Relaxed structures from a DFT study of the gas-phase ligand exchange TiI4 + Al(C2H5)3 → Ti(C2H5)I3 + Al(C2H5)2I

They can include metastable forms and fragments. Learned potentials proposed many of the starting structures.

A free molecule (2 C, 5 H, 3 I and 1 Ti atoms, singlet), relaxed in ωB97X-D3(BJ):
11
pbc="F F F"
Ti 1.218 -0.861 0.272
C -0.512 0.122 0.526
H -0.299 0.765 1.402
H -1.196 -0.683 0.856
C -1.04 0.902 -0.675
H -1.212 0.242 -1.538
H -1.999 1.389 -0.43
H -0.335 1.687 -0.985
I 0.776 -2.511 -1.573
I 1.703 -1.958 2.484
I 2.899 0.905 -0.339

The products' complex (1 Al, 6 C, 15 H, 4 I and 1 Ti atoms, singlet), relaxed in ωB97X-D3(BJ):
27
pbc="F F F"
Ti -2.051 0.291 1.099
I -3.544 2.366 1.287
I -0.176 -1.699 0.486
I -0.105 2.007 0.212
I -2.36 -0.636 3.421
Al 1.699 0.095 0.091
C 2.775 0.195 1.715
H 3.447 -0.683 1.731
H 3.445 1.071 1.622
C 1.982 0.275 3.026
H 2.637 0.338 3.911
H 1.335 -0.607 3.163
H 1.322 1.158 3.048
C 2.311 -0.039 -1.756
H 2.998 -0.903 -1.83
H 2.94 0.848 -1.963
C 1.203 -0.155 -2.812
H 1.602 -0.199 -3.839
H 0.512 0.704 -2.768
H 0.597 -1.062 -2.659
C -3.321 -0.71 -0.127
H -3.155 -1.792 -0.014
H -4.345 -0.469 0.193
C -2.995 -0.195 -1.529
H -3.171 0.888 -1.617
H -1.949 -0.395 -1.812
H -3.632 -0.692 -2.278

An intermediate (1 Al, 6 C, 15 H, 4 I and 1 Ti atoms, singlet), relaxed in ωB97X-D3(BJ):
27
pbc="F F F"
Ti 0.373 -2.35 -0.539
I 2.142 -1.255 1.426
I 0.021 -4.349 1.006
I -1.463 -2.852 -2.245
I 2.401 -3.25 -1.796
Al 0.357 0.167 0.276
C 0.256 2.005 0.895
H 1.282 2.415 0.904
H -0.307 2.629 0.178
C -0.356 2.115 2.301
H -1.402 1.765 2.319
H 0.2 1.504 3.032
H -0.357 3.151 2.678
C -1.254 -0.978 0.7
H -1.568 -2.032 0.708
H -1.148 -0.769 1.784
C -2.384 -0.132 0.086
H -2.577 -0.433 -0.953
H -2.156 0.948 0.078
H -3.322 -0.251 0.652
C 0.802 -0.162 -1.658
H -0.019 0.522 -1.964
H 0.704 -0.966 -2.4
C 2.172 0.51 -1.833
H 2.98 -0.207 -1.63
H 2.305 0.894 -2.857
H 2.317 1.362 -1.147
